Relaxed structures: P6/mmm NbB2(0001) on Fm-3m SnF3(111)

8 cells of NbB2(0001) on 2 of SnF3(111), with [11-20] along [1-10]; the film is strained by −0.9% and −0.9% in the plane and +1.0% along its normal. The learned potential PET-MAD placed the film on the substrate, for up to three pairs of terminations. DFT then relaxed up to 6 Å on each side of the interface, with the rest of the substrate held and the rest of the film rigid, and the same atoms of each slab alone.

The interface (64 B, 48 F, 32 Nb and 16 Sn atoms), relaxed in r2SCAN+rVV10:
160
Lattice="-3.0698 5.317 0 -9.2093 -5.317 0 0 0 44.8" pbc="T T F"
F -5.465 0.435 6.856
Sn -9.877 1.341 6.949
F -11.104 -0.728 7.351
F -9.319 -3.762 7.551
F -8.129 0.202 7.705
F -6.341 -2.018 7.908
Sn -6.273 -0.081 8.504
F -1.618 -0.862 8.677
Sn -9.118 -5.261 8.825
F -10.35 1.04 9.026
F -6.356 1.784 9.22
F -4.554 -0.473 9.428
F -7.156 -0.656 10.148
F -2.326 4.028 10.086
F -9.74 -4.165 10.329
Sn -3.067 -1.725 10.67
Sn -9.261 -1.841 10.804
F -7.542 -2.735 12.139
F -4.737 -2.735 12.139
F -9.209 0.153 12.139
F -3.07 0.153 12.139
F -4.472 2.582 12.139
F -1.667 2.582 12.139
Sn -6.14 -3.545 13.284
Sn -3.07 1.772 13.284
F -7.542 -4.354 14.429
F -6.139 -1.925 14.429
F -7.807 0.963 14.429
F -4.472 0.963 14.429
F -1.667 0.963 14.429
F -3.07 3.392 14.429
Sn -6.139 0 15.79
Sn 0 0 15.79
F -9.209 -3.391 17.152
F -10.612 -0.963 17.152
F -7.807 -0.963 17.152
F -4.472 -0.963 17.152
F -1.667 -0.963 17.152
F -6.14 1.926 17.152
Sn -9.209 -1.772 18.297
Sn -3.07 -1.772 18.297
F -10.612 -2.582 19.442
F -7.807 -2.582 19.442
F -4.472 -2.582 19.442
F -9.209 -0.153 19.442
F -3.07 -0.153 19.442
F -4.737 2.735 19.442
F -3.287 5.018 20.166
Sn -6.022 -3.461 20.791
Sn -3.123 1.717 20.758
F -9.032 -3.434 21.947
F -5.405 -1.545 21.91
F -7.248 1.151 21.853
F -4.693 0.947 22.038
F -10.397 -0.546 22.051
Sn -3.158 5.213 22.056
F -7.867 -1.245 22.425
F -1.98 0.283 22.408
F -3.462 3.359 22.617
Sn -6.156 -0.062 23.08
Sn -9.387 -1.905 23.599
F -8.911 -5.039 23.98
F -3.686 -0.418 24.642
F -5.377 2.449 24.65
Nb -5.468 0.483 25.917
Nb -3.887 -2.146 26.036
Nb -8.511 -4.813 26.052
Nb -10.041 -2.155 26.108
Nb -6.951 -2.143 26.079
Nb -8.493 0.516 26.084
Nb -2.347 0.515 26.093
Nb -3.885 3.171 26.089
B -6.956 -3.916 27.591
B -8.49 -3.038 27.599
B -5.41 -3.025 27.584
B -8.488 -1.256 27.602
B -5.431 -1.254 27.6
B -2.357 -1.263 27.593
B -10.032 -0.367 27.599
B -6.944 -0.365 27.569
B -3.904 -0.374 27.581
B -0.818 -0.374 27.596
B -6.957 1.387 27.596
B -3.905 1.389 27.574
B -0.805 1.394 27.63
B -5.432 2.271 27.583
B -2.366 2.278 27.606
B -2.351 4.071 27.628
Nb -8.481 -4.797 29.297
Nb -10.021 -2.141 29.296
Nb -6.959 -2.144 29.278
Nb -3.886 -2.144 29.264
Nb -8.492 0.51 29.28
Nb -5.412 0.519 29.282
Nb -2.365 0.507 29.282
Nb -3.898 3.164 29.282
B -6.958 -3.918 30.951
B -8.493 -3.032 30.951
B -5.423 -3.032 30.951
B -8.493 -1.26 30.951
B -5.423 -1.26 30.951
B -2.353 -1.26 30.951
B -10.028 -0.373 30.951
B -6.958 -0.373 30.951
B -3.888 -0.373 30.951
B -0.818 -0.373 30.951
B -6.958 1.399 30.951
B -3.888 1.399 30.951
B -0.818 1.399 30.951
B -5.423 2.285 30.951
B -2.353 2.285 30.951
B -2.353 4.057 30.951
Nb -8.493 -4.804 32.627
Nb -10.028 -2.146 32.627
Nb -6.958 -2.146 32.627
Nb -3.888 -2.146 32.627
Nb -8.493 0.513 32.627
Nb -5.423 0.513 32.627
Nb -2.353 0.513 32.627
Nb -3.888 3.171 32.627
B -6.959 -3.92 34.295
B -8.494 -3.034 34.295
B -5.424 -3.034 34.295
B -8.493 -1.261 34.295
B -5.424 -1.261 34.295
B -2.354 -1.261 34.295
B -10.028 -0.375 34.295
B -6.959 -0.375 34.295
B -3.889 -0.375 34.295
B -0.819 -0.375 34.295
B -6.958 1.397 34.295
B -3.889 1.397 34.295
B -0.819 1.397 34.295
B -5.424 2.283 34.295
B -2.354 2.283 34.295
B -2.354 4.056 34.295
Nb -8.494 -4.807 35.975
Nb -10.029 -2.149 35.975
Nb -6.959 -2.149 35.975
Nb -3.889 -2.149 35.975
Nb -8.494 0.51 35.975
Nb -5.424 0.51 35.975
Nb -2.354 0.51 35.975
Nb -3.889 3.168 35.975
B -6.959 -3.922 37.623
B -8.493 -3.035 37.621
B -5.424 -3.035 37.621
B -8.494 -1.264 37.623
B -5.425 -1.264 37.623
B -2.355 -1.264 37.623
B -10.028 -0.377 37.621
B -6.958 -0.377 37.621
B -3.889 -0.377 37.621
B -0.819 -0.377 37.621
B -6.959 1.395 37.623
B -3.89 1.395 37.623
B -0.82 1.395 37.623
B -5.424 2.282 37.621
B -2.354 2.282 37.621
B -2.355 4.053 37.623

The slab of Fm-3m SnF3(111) alone (48 F and 16 Sn atoms), relaxed in r2SCAN+rVV10:
64
Lattice="-3.0698 5.317 0 -9.2093 -5.317 0 0 0 32" pbc="T T F"
F -5.465 0.435 7.128
Sn -9.877 1.341 7.221
F -11.104 -0.728 7.623
F -9.319 -3.762 7.823
F -8.129 0.202 7.977
F -6.341 -2.018 8.18
Sn -6.273 -0.081 8.776
F -1.618 -0.862 8.949
Sn -9.118 -5.261 9.097
F -10.35 1.04 9.298
F -6.356 1.784 9.492
F -4.554 -0.473 9.7
F -7.156 -0.656 10.42
F -2.326 4.028 10.358
F -9.74 -4.165 10.601
Sn -3.067 -1.725 10.942
Sn -9.261 -1.841 11.076
F -7.542 -2.735 12.411
F -4.737 -2.735 12.411
F -9.209 0.153 12.411
F -3.07 0.153 12.411
F -4.472 2.582 12.411
F -1.667 2.582 12.411
Sn -6.14 -3.545 13.556
Sn -3.07 1.772 13.556
F -7.542 -4.354 14.701
F -6.139 -1.925 14.701
F -7.807 0.963 14.701
F -4.472 0.963 14.701
F -1.667 0.963 14.701
F -3.07 3.392 14.701
Sn -6.139 0 16.062
Sn 0 0 16.062
F -9.209 -3.391 17.424
F -10.612 -0.963 17.424
F -7.807 -0.963 17.424
F -4.472 -0.963 17.424
F -1.667 -0.963 17.424
F -6.14 1.926 17.424
Sn -9.209 -1.772 18.569
Sn -3.07 -1.772 18.569
F -10.612 -2.582 19.714
F -7.807 -2.582 19.714
F -4.472 -2.582 19.714
F -9.209 -0.153 19.714
F -3.07 -0.153 19.714
F -4.737 2.735 19.714
Sn -6.125 -3.441 21
F -6.032 -0.989 21.113
Sn -3.046 1.704 21.125
F -11.092 0.419 21.609
F -6.82 1.604 21.998
F -1.488 0.404 22.113
F -8.294 -0.627 22.7
Sn -6.283 -0.069 22.821
F -2.905 3.474 22.814
F -4.409 0.441 22.908
Sn -9.066 -5.226 23.225
F -8.952 -3.196 23.464
F -6.304 -1.87 23.683
F -10.397 -0.162 24.239
F -6.967 0.45 24.602
Sn -8.569 -1.399 24.674
F -0.833 -0.023 24.85

The strained slab of P6/mmm NbB2(0001) alone (64 B and 32 Nb atoms), relaxed in r2SCAN+rVV10:
96
Lattice="-3.0698 5.317 0 -9.2093 -5.317 0 0 0 25.6" pbc="T T F"
Nb -9.02 -5.109 7.041
Nb -10.555 -2.45 7.041
Nb -7.485 -2.45 7.041
Nb -4.416 -2.45 7.041
Nb -9.02 0.208 7.041
Nb -5.951 0.208 7.041
Nb -2.881 0.208 7.041
Nb -4.416 2.867 7.041
B -7.486 -4.223 8.553
B -9.02 -3.336 8.553
B -5.95 -3.336 8.553
B -9.021 -1.565 8.553
B -5.952 -1.565 8.553
B -2.882 -1.565 8.553
B -10.555 -0.678 8.553
B -7.485 -0.677 8.553
B -4.415 -0.677 8.553
B -1.345 -0.677 8.553
B -7.486 1.094 8.553
B -4.417 1.094 8.553
B -1.347 1.094 8.553
B -5.95 1.981 8.553
B -2.88 1.981 8.553
B -2.882 3.752 8.553
Nb -9.02 -5.109 10.242
Nb -10.555 -2.45 10.242
Nb -7.486 -2.45 10.242
Nb -4.416 -2.45 10.242
Nb -9.02 0.208 10.242
Nb -5.951 0.208 10.242
Nb -2.881 0.208 10.242
Nb -4.416 2.867 10.242
B -7.486 -4.223 11.911
B -9.02 -3.336 11.911
B -5.951 -3.336 11.911
B -9.02 -1.564 11.911
B -5.951 -1.564 11.911
B -2.881 -1.564 11.911
B -10.555 -0.678 11.911
B -7.486 -0.678 11.911
B -4.416 -0.678 11.911
B -1.346 -0.678 11.911
B -7.486 1.094 11.911
B -4.416 1.094 11.911
B -1.346 1.094 11.911
B -5.951 1.981 11.911
B -2.881 1.981 11.911
B -2.881 3.753 11.911
Nb -9.02 -5.109 13.586
Nb -10.555 -2.45 13.586
Nb -7.486 -2.45 13.586
Nb -4.416 -2.45 13.586
Nb -9.02 0.208 13.586
Nb -5.951 0.208 13.586
Nb -2.881 0.208 13.586
Nb -4.416 2.867 13.586
B -7.486 -4.224 15.255
B -9.021 -3.338 15.254
B -5.951 -3.338 15.254
B -9.021 -1.566 15.255
B -5.951 -1.566 15.255
B -2.882 -1.566 15.255
B -10.556 -0.68 15.254
B -7.486 -0.68 15.254
B -4.417 -0.68 15.254
B -1.347 -0.68 15.254
B -7.486 1.093 15.255
B -4.416 1.093 15.255
B -1.347 1.093 15.255
B -5.951 1.979 15.254
B -2.882 1.979 15.254
B -2.882 3.751 15.255
Nb -9.021 -5.112 16.935
Nb -10.556 -2.453 16.935
Nb -7.487 -2.453 16.935
Nb -4.417 -2.453 16.935
Nb -9.021 0.205 16.935
Nb -5.952 0.205 16.935
Nb -2.882 0.205 16.935
Nb -4.417 2.864 16.935
B -7.487 -4.227 18.582
B -9.021 -3.34 18.581
B -5.951 -3.34 18.581
B -9.022 -1.568 18.582
B -5.952 -1.568 18.582
B -2.882 -1.568 18.582
B -10.556 -0.681 18.581
B -7.486 -0.681 18.581
B -4.416 -0.681 18.581
B -1.347 -0.681 18.581
B -7.487 1.09 18.582
B -4.417 1.09 18.582
B -1.347 1.09 18.582
B -5.951 1.977 18.581
B -2.881 1.977 18.581
B -2.882 3.749 18.582

The interface (64 B, 48 F, 32 Nb and 16 Sn atoms), relaxed in r2SCAN+rVV10:
160
Lattice="-3.0698 5.317 0 -9.2093 -5.317 0 0 0 44.8" pbc="T T F"
F -5.465 0.435 6.641
Sn -9.877 1.341 6.734
F -11.104 -0.728 7.136
F -9.319 -3.762 7.335
F -8.129 0.202 7.49
F -6.341 -2.018 7.693
Sn -6.273 -0.081 8.289
F -1.618 -0.862 8.462
Sn -9.118 -5.261 8.609
F -10.35 1.04 8.811
F -6.356 1.784 9.005
F -4.554 -0.473 9.212
F -7.156 -0.656 9.932
F -2.326 4.028 9.87
F -9.74 -4.165 10.114
Sn -3.067 -1.725 10.454
Sn -9.261 -1.841 10.588
F -7.542 -2.735 11.923
F -4.737 -2.735 11.923
F -9.209 0.153 11.923
F -3.07 0.153 11.923
F -4.472 2.582 11.923
F -1.667 2.582 11.923
Sn -6.14 -3.545 13.068
Sn -3.07 1.772 13.068
F -7.542 -4.354 14.213
F -6.139 -1.925 14.213
F -7.807 0.963 14.213
F -4.472 0.963 14.213
F -1.667 0.963 14.213
F -3.07 3.392 14.213
Sn -6.139 0 15.575
Sn 0 0 15.575
F -9.209 -3.391 16.936
F -10.612 -0.963 16.936
F -7.807 -0.963 16.936
F -4.472 -0.963 16.936
F -1.667 -0.963 16.936
F -6.14 1.926 16.936
Sn -9.209 -1.772 18.081
Sn -3.07 -1.772 18.081
F -10.612 -2.582 19.226
F -7.807 -2.582 19.226
F -4.472 -2.582 19.226
F -9.209 -0.153 19.226
F -3.07 -0.153 19.226
F -4.737 2.735 19.226
Sn -6.061 -3.432 20.545
Sn -2.943 1.686 20.614
F -6.271 -1.191 20.91
F -1.145 0.433 21.122
F -10.96 -1.015 21.313
F -6.713 1.528 21.357
F -4.249 0.175 22.072
F -8.139 -3.644 22.206
Sn -6.168 0.034 22.483
Sn -12.131 -0.108 22.57
F -8.232 -0.198 22.683
F -3.83 3.546 22.928
F -6.338 -1.653 23.536
F -0.865 1.008 23.817
Sn -8.803 -1.898 23.903
F -10.659 -0.522 23.904
F -6.059 1.077 24.088
B -8.615 -4.484 26.633
B -10.153 -3.598 26.64
B -7.081 -3.6 26.614
B -7.079 -1.831 26.629
B -4.011 -1.827 26.623
B -11.691 -0.946 26.639
B -8.612 -0.941 26.619
B -5.541 -0.947 26.637
B -2.474 -0.941 26.619
B -8.616 0.831 26.619
B -5.54 0.825 26.64
B -2.481 0.826 26.626
B -7.089 1.721 26.642
B -4.005 1.714 26.628
B -4.01 3.49 26.618
B -10.156 -1.834 26.654
Nb -8.617 -2.711 28.298
Nb -5.546 -2.716 28.301
Nb -10.153 -0.056 28.291
Nb -7.076 -0.052 28.291
Nb -4.011 -0.057 28.302
Nb -0.94 -0.054 28.295
Nb -5.546 2.599 28.286
Nb -2.481 2.601 28.304
B -8.616 -4.488 29.924
B -10.149 -3.6 29.926
B -7.08 -3.601 29.924
B -10.152 -1.828 29.926
B -7.081 -1.828 29.926
B -4.011 -1.831 29.923
B -11.684 -0.942 29.926
B -8.614 -0.941 29.925
B -5.545 -0.942 29.926
B -2.475 -0.944 29.923
B -8.616 0.829 29.925
B -5.547 0.829 29.924
B -2.476 0.828 29.926
B -7.079 1.716 29.924
B -4.011 1.716 29.926
B -4.013 3.487 29.924
Nb -8.615 -2.715 31.6
Nb -5.546 -2.715 31.6
Nb -10.15 -0.057 31.6
Nb -7.08 -0.057 31.6
Nb -4.011 -0.057 31.6
Nb -0.941 -0.057 31.6
Nb -5.546 2.602 31.6
Nb -2.476 2.602 31.6
B -8.615 -4.488 33.276
B -10.15 -3.602 33.276
B -7.08 -3.602 33.276
B -10.15 -1.829 33.276
B -7.08 -1.829 33.276
B -4.011 -1.829 33.276
B -11.685 -0.943 33.276
B -8.615 -0.943 33.276
B -5.546 -0.943 33.276
B -2.476 -0.943 33.276
B -8.615 0.829 33.276
B -5.546 0.829 33.276
B -2.476 0.829 33.276
B -7.08 1.716 33.276
B -4.011 1.716 33.276
B -4.011 3.488 33.276
Nb -8.614 -2.715 34.928
Nb -5.544 -2.715 34.928
Nb -10.149 -0.056 34.928
Nb -7.079 -0.056 34.928
Nb -4.009 -0.056 34.928
Nb -0.94 -0.056 34.928
Nb -5.544 2.602 34.928
Nb -2.474 2.602 34.928
B -8.615 -4.487 36.665
B -10.15 -3.602 36.664
B -7.08 -3.602 36.664
B -10.15 -1.828 36.665
B -7.08 -1.828 36.665
B -4.01 -1.829 36.665
B -11.685 -0.943 36.664
B -8.615 -0.943 36.664
B -5.545 -0.943 36.664
B -2.475 -0.943 36.664
B -8.615 0.83 36.665
B -5.545 0.83 36.665
B -2.475 0.83 36.665
B -7.08 1.715 36.664
B -4.01 1.715 36.664
B -4.01 3.489 36.665
Nb -8.613 -2.714 38.169
Nb -5.543 -2.714 38.169
Nb -10.148 -0.056 38.169
Nb -7.078 -0.056 38.169
Nb -4.008 -0.056 38.169
Nb -0.939 -0.056 38.169
Nb -5.543 2.603 38.169
Nb -2.474 2.603 38.169

The strained slab of P6/mmm NbB2(0001) alone (64 B and 32 Nb atoms), relaxed in r2SCAN+rVV10:
96
Lattice="-3.0698 5.317 0 -9.2093 -5.317 0 0 0 25.6" pbc="T T F"
B -8.587 -4.508 7.043
B -10.121 -3.622 7.044
B -7.052 -3.621 7.044
B -10.124 -1.85 7.043
B -7.053 -1.849 7.043
B -3.982 -1.85 7.043
B -11.658 -0.963 7.044
B -8.588 -0.964 7.044
B -5.517 -0.964 7.044
B -2.447 -0.963 7.044
B -8.588 0.808 7.043
B -5.519 0.808 7.043
B -2.449 0.809 7.043
B -7.053 1.695 7.044
B -3.983 1.694 7.044
B -3.984 3.466 7.043
Nb -8.588 -2.736 8.712
Nb -5.518 -2.736 8.712
Nb -10.123 -0.077 8.712
Nb -7.053 -0.077 8.712
Nb -3.983 -0.077 8.712
Nb -0.913 -0.077 8.712
Nb -5.518 2.581 8.712
Nb -2.448 2.581 8.712
B -8.588 -4.509 10.339
B -10.121 -3.622 10.34
B -7.052 -3.622 10.34
B -10.123 -1.85 10.339
B -7.053 -1.85 10.339
B -3.984 -1.85 10.34
B -11.656 -0.963 10.34
B -8.587 -0.963 10.34
B -5.517 -0.963 10.34
B -2.447 -0.963 10.34
B -8.588 0.808 10.339
B -5.519 0.808 10.339
B -2.449 0.808 10.34
B -7.052 1.695 10.34
B -3.982 1.695 10.34
B -3.984 3.467 10.34
Nb -8.588 -2.736 12.014
Nb -5.518 -2.736 12.014
Nb -10.122 -0.077 12.014
Nb -7.053 -0.077 12.014
Nb -3.983 -0.077 12.014
Nb -0.913 -0.077 12.014
Nb -5.518 2.581 12.014
Nb -2.448 2.581 12.014
B -8.588 -4.508 13.69
B -10.122 -3.622 13.69
B -7.053 -3.622 13.69
B -10.122 -1.85 13.69
B -7.053 -1.85 13.69
B -3.983 -1.85 13.69
B -11.657 -0.964 13.69
B -8.588 -0.964 13.69
B -5.518 -0.964 13.69
B -2.448 -0.964 13.69
B -8.588 0.809 13.69
B -5.518 0.809 13.69
B -2.448 0.809 13.69
B -7.053 1.695 13.69
B -3.983 1.695 13.69
B -3.983 3.467 13.69
Nb -8.586 -2.735 15.343
Nb -5.516 -2.736 15.343
Nb -10.121 -0.077 15.343
Nb -7.051 -0.077 15.343
Nb -3.981 -0.077 15.343
Nb -0.912 -0.077 15.343
Nb -5.516 2.582 15.343
Nb -2.447 2.582 15.343
B -8.587 -4.508 17.079
B -10.122 -3.622 17.078
B -7.052 -3.623 17.078
B -10.122 -1.849 17.079
B -7.052 -1.849 17.079
B -3.982 -1.849 17.079
B -11.657 -0.964 17.078
B -8.587 -0.964 17.078
B -5.517 -0.964 17.078
B -2.447 -0.964 17.078
B -8.587 0.809 17.079
B -5.517 0.809 17.079
B -2.447 0.809 17.079
B -7.052 1.695 17.078
B -3.982 1.695 17.078
B -3.982 3.468 17.079
Nb -8.585 -2.735 18.583
Nb -5.515 -2.735 18.583
Nb -10.12 -0.076 18.583
Nb -7.05 -0.076 18.583
Nb -3.981 -0.076 18.583
Nb -0.911 -0.076 18.583
Nb -5.515 2.582 18.583
Nb -2.446 2.582 18.583
